Relaxed structures: Fm-3m PrN(100) on P63mc AlN(10-10)

6 cells of PrN(100) on 5 of AlN(10-10), with [001] along [0001]; the film is strained by −0.6% and −4.4% in the plane and +1.8% along its normal. The learned potential PET-MAD placed the film on the substrate, for up to three pairs of terminations. DFT then relaxed up to 6 Å on each side of the interface, with the rest of the substrate held and the rest of the film rigid, and the same atoms of each slab alone.

The interface (70 Al, 124 N and 54 Pr atoms), relaxed in r2SCAN+rVV10:
248
Lattice="0 4.9718 0 -15.5079 0 0 0 0 56" pbc="T T F"
N -12.408 3.088 7.558
N -9.306 3.088 7.558
N -6.205 3.088 7.558
N -3.103 3.088 7.558
N -0.002 3.088 7.558
Al -12.409 4.838 7.754
Al -9.308 4.838 7.754
Al -6.206 4.838 7.754
Al -3.104 4.838 7.754
Al -0.003 4.838 7.754
Al -13.958 2.504 8.325
Al -10.856 2.504 8.325
Al -7.755 2.504 8.325
Al -4.653 2.504 8.325
Al -1.552 2.504 8.325
N -13.96 0.605 8.388
N -10.858 0.605 8.388
N -7.757 0.605 8.388
N -4.655 0.605 8.388
N -1.553 0.605 8.388
N -13.958 3.065 10.198
N -10.857 3.065 10.198
N -7.755 3.065 10.198
N -4.654 3.065 10.198
N -1.552 3.065 10.198
Al -13.958 4.949 10.234
Al -10.857 4.949 10.234
Al -7.755 4.949 10.234
Al -4.654 4.949 10.234
Al -1.552 4.949 10.234
N -12.408 0.586 11.084
N -9.306 0.586 11.084
N -6.205 0.586 11.084
N -3.103 0.586 11.084
N -0.002 0.586 11.084
Al -12.407 2.49 11.08
Al -9.306 2.49 11.08
Al -6.204 2.49 11.08
Al -3.103 2.49 11.08
Al -0.001 2.49 11.08
N -12.406 3.066 12.879
N -9.305 3.066 12.879
N -6.203 3.066 12.879
N -3.102 3.066 12.879
N 0 3.066 12.879
Al -12.406 4.963 12.879
Al -9.305 4.963 12.879
Al -6.203 4.963 12.879
Al -3.102 4.963 12.879
Al 0 4.963 12.879
N -13.957 0.58 13.774
N -10.855 0.58 13.774
N -7.754 0.58 13.774
N -4.652 0.58 13.774
N -1.551 0.58 13.774
Al -13.957 2.478 13.774
Al -10.855 2.478 13.774
Al -7.754 2.478 13.774
Al -4.652 2.478 13.774
Al -1.551 2.478 13.774
N -13.957 3.066 15.565
N -10.855 3.066 15.565
N -7.754 3.066 15.565
N -4.652 3.066 15.565
N -1.551 3.066 15.565
Al -13.957 4.963 15.565
Al -10.855 4.963 15.565
Al -7.754 4.963 15.565
Al -4.652 4.963 15.565
Al -1.551 4.963 15.565
N -12.406 0.58 16.46
N -9.305 0.58 16.46
N -6.203 0.58 16.46
N -3.102 0.58 16.46
N 0 0.58 16.46
Al -12.406 2.478 16.46
Al -9.305 2.478 16.46
Al -6.203 2.478 16.46
Al -3.102 2.478 16.46
Al 0 2.478 16.46
N -12.406 3.066 18.251
N -9.305 3.066 18.251
N -6.203 3.066 18.251
N -3.102 3.066 18.251
N 0 3.066 18.251
Al -12.406 4.963 18.251
Al -9.305 4.963 18.251
Al -6.203 4.963 18.251
Al -3.102 4.963 18.251
Al 0 4.963 18.251
N -13.957 0.58 19.146
N -10.855 0.58 19.146
N -7.754 0.58 19.146
N -4.652 0.58 19.146
N -1.551 0.58 19.146
Al -13.957 2.478 19.146
Al -10.855 2.478 19.146
Al -7.754 2.478 19.146
Al -4.652 2.478 19.146
Al -1.551 2.478 19.146
N -14.005 3.07 20.944
N -10.835 3.065 20.944
N -7.751 3.075 20.943
N -4.67 3.066 20.943
N -1.501 3.07 20.943
Al -13.989 4.969 20.947
Al -10.844 4.97 20.936
Al -4.664 4.97 20.934
Al -1.514 4.969 20.944
Al -7.752 0.004 20.958
Al -12.444 2.475 21.742
Al -3.062 2.476 21.739
N -12.41 0.593 21.764
N -3.095 0.595 21.755
Al -9.271 2.472 21.836
Al -6.231 2.472 21.838
N -9.301 0.578 21.857
N -6.202 0.578 21.861
N 0 0.567 21.902
Al 0.001 2.469 21.963
Al -3.076 0.015 23.537
N -12.431 3.108 23.504
N -3.073 3.11 23.502
Al -12.424 0.013 23.555
Al -9.305 0.007 23.711
Al -6.197 0.008 23.714
N -9.276 3.072 23.693
N -6.222 3.072 23.695
Al -0.003 0.004 23.783
N 0 3.05 23.872
Al -10.905 2.354 24.081
Al -4.595 2.359 24.092
N -13.9 0.591 24.479
N -10.91 0.617 24.452
N -7.751 0.568 24.537
N -4.583 0.618 24.455
N -1.616 0.588 24.485
Al -13.803 2.447 24.613
Al -1.7 2.444 24.607
Al -7.751 2.427 24.704
N -13.146 2.73 26.461
N -2.367 2.731 26.464
N -7.73 2.688 26.634
Pr -13.022 0.198 26.742
Pr -2.671 0.191 26.695
Pr -7.78 0.154 26.99
Pr -10.383 2.649 27.194
Pr -5.232 2.64 27.209
Pr -0.032 2.693 27.267
N -5.124 0.035 27.446
N -10.145 0.052 27.445
N -15.376 0.169 27.456
N -10.441 2.633 29.639
N -5.265 2.63 29.673
Pr -10.374 0.16 29.8
Pr -5.168 0.157 29.804
Pr -0.02 0.183 29.82
N -0.084 2.667 29.797
Pr -12.964 2.659 29.912
Pr -7.775 2.65 29.905
Pr -2.591 2.661 29.909
N -12.923 0.189 30.005
N -7.764 0.189 29.965
N -2.607 0.193 29.993
Pr -12.944 0.166 32.489
N -10.36 0.166 32.489
Pr -7.775 0.166 32.489
N -5.19 0.166 32.489
Pr -2.606 0.166 32.489
N -0.021 0.166 32.489
N -12.944 2.651 32.489
Pr -10.36 2.651 32.489
N -7.775 2.651 32.489
Pr -5.19 2.651 32.489
N -2.606 2.651 32.489
Pr -0.021 2.651 32.489
N -12.944 0.166 35.138
Pr -10.36 0.166 35.138
N -7.775 0.166 35.138
Pr -5.19 0.166 35.138
N -2.606 0.166 35.138
Pr -0.021 0.166 35.138
Pr -12.944 2.651 35.138
N -10.36 2.651 35.138
Pr -7.775 2.651 35.138
N -5.19 2.651 35.138
Pr -2.606 2.651 35.138
N -0.021 2.651 35.138
Pr -12.944 0.166 37.787
N -10.36 0.166 37.787
Pr -7.775 0.166 37.787
N -5.19 0.166 37.787
Pr -2.606 0.166 37.787
N -0.021 0.166 37.787
N -12.944 2.651 37.787
Pr -10.36 2.651 37.787
N -7.775 2.651 37.787
Pr -5.19 2.651 37.787
N -2.606 2.651 37.787
Pr -0.021 2.651 37.787
N -12.944 0.166 40.437
Pr -10.36 0.166 40.437
N -7.775 0.166 40.437
Pr -5.19 0.166 40.437
N -2.606 0.166 40.437
Pr -0.021 0.166 40.437
Pr -12.944 2.651 40.437
N -10.36 2.651 40.437
Pr -7.775 2.651 40.437
N -5.19 2.651 40.437
Pr -2.606 2.651 40.437
N -0.021 2.651 40.437
Pr -12.944 0.166 43.086
N -10.36 0.166 43.086
Pr -7.775 0.166 43.086
N -5.19 0.166 43.086
Pr -2.606 0.166 43.086
N -0.021 0.166 43.086
N -12.944 2.651 43.086
Pr -10.36 2.651 43.086
N -7.775 2.651 43.086
Pr -5.19 2.651 43.086
N -2.606 2.651 43.086
Pr -0.021 2.651 43.086
Pr -10.358 0.164 45.764
Pr -5.189 0.164 45.764
Pr -0.02 0.164 45.764
Pr -12.943 2.65 45.764
Pr -7.773 2.65 45.764
Pr -2.604 2.65 45.764
N -12.943 0.169 45.872
N -7.774 0.169 45.872
N -2.605 0.169 45.872
N -10.359 2.655 45.872
N -5.189 2.655 45.872
N -0.02 2.655 45.872
N -10.353 0.165 48.259
N -5.184 0.165 48.259
N -0.014 0.165 48.259
N -12.938 2.651 48.259
N -7.768 2.651 48.259
N -2.599 2.651 48.259
Pr -12.944 0.166 48.397
Pr -7.774 0.166 48.397
Pr -2.605 0.166 48.397
Pr -10.359 2.652 48.397
Pr -5.19 2.652 48.397
Pr -0.02 2.652 48.397

The strained slab of Fm-3m PrN(100) alone (54 N and 54 Pr atoms), relaxed in r2SCAN+rVV10:
108
Lattice="0 4.9718 0 -15.5079 0 0 0 0 34.56" pbc="T T F"
Pr -12.928 0.168 6.755
Pr -7.759 0.168 6.755
Pr -2.59 0.168 6.755
Pr -10.343 2.654 6.755
Pr -5.174 2.654 6.755
Pr -0.005 2.654 6.755
N -10.338 0.168 6.876
N -5.169 0.168 6.876
N 0 0.168 6.876
N -12.923 2.654 6.876
N -7.754 2.654 6.876
N -2.584 2.654 6.876
N -12.926 0.168 9.27
Pr -10.343 0.168 9.326
N -7.756 0.168 9.27
Pr -5.174 0.168 9.326
N -2.587 0.168 9.27
Pr -0.005 0.168 9.326
Pr -12.928 2.654 9.326
N -10.341 2.654 9.27
Pr -7.759 2.654 9.326
N -5.172 2.654 9.27
Pr -2.589 2.654 9.326
N -0.003 2.654 9.27
Pr -12.927 0.168 11.976
N -10.342 0.168 11.976
Pr -7.758 0.168 11.976
N -5.173 0.168 11.976
Pr -2.588 0.168 11.976
N -0.004 0.168 11.976
N -12.927 2.654 11.976
Pr -10.342 2.654 11.976
N -7.758 2.654 11.976
Pr -5.173 2.654 11.976
N -2.588 2.654 11.976
Pr -0.004 2.654 11.976
N -12.927 0.168 14.626
Pr -10.342 0.168 14.626
N -7.758 0.168 14.626
Pr -5.173 0.168 14.626
N -2.588 0.168 14.626
Pr -0.004 0.168 14.626
Pr -12.927 2.654 14.626
N -10.342 2.654 14.626
Pr -7.758 2.654 14.626
N -5.173 2.654 14.626
Pr -2.588 2.654 14.626
N -0.004 2.654 14.626
Pr -12.927 0.168 17.275
N -10.342 0.168 17.275
Pr -7.758 0.168 17.275
N -5.173 0.168 17.275
Pr -2.588 0.168 17.275
N -0.004 0.168 17.275
N -12.927 2.654 17.275
Pr -10.342 2.654 17.275
N -7.758 2.654 17.275
Pr -5.173 2.654 17.275
N -2.588 2.654 17.275
Pr -0.004 2.654 17.275
N -12.927 0.168 19.924
Pr -10.342 0.168 19.924
N -7.758 0.168 19.924
Pr -5.173 0.168 19.924
N -2.588 0.168 19.924
Pr -0.004 0.168 19.924
Pr -12.927 2.654 19.924
N -10.342 2.654 19.924
Pr -7.758 2.654 19.924
N -5.173 2.654 19.924
Pr -2.588 2.654 19.924
N -0.004 2.654 19.924
Pr -12.927 0.168 22.574
N -10.342 0.168 22.574
Pr -7.758 0.168 22.574
N -5.173 0.168 22.574
Pr -2.588 0.168 22.574
N -0.004 0.168 22.574
N -12.927 2.654 22.574
Pr -10.342 2.654 22.574
N -7.758 2.654 22.574
Pr -5.173 2.654 22.574
N -2.588 2.654 22.574
Pr -0.004 2.654 22.574
Pr -10.341 0.167 25.251
Pr -5.171 0.167 25.251
Pr -0.002 0.167 25.251
Pr -12.925 2.653 25.251
Pr -7.756 2.653 25.251
Pr -2.587 2.653 25.251
N -12.926 0.172 25.359
N -7.757 0.172 25.359
N -2.587 0.172 25.359
N -10.341 2.658 25.359
N -5.172 2.658 25.359
N -0.003 2.658 25.359
N -15.505 0.168 27.747
N -10.335 0.168 27.747
N -5.166 0.168 27.747
N -12.92 2.654 27.747
N -7.751 2.654 27.747
N -2.582 2.654 27.747
Pr -12.926 0.169 27.885
Pr -7.757 0.169 27.885
Pr -2.587 0.169 27.885
Pr -10.341 2.655 27.885
Pr -5.172 2.655 27.885
Pr -0.003 2.655 27.885
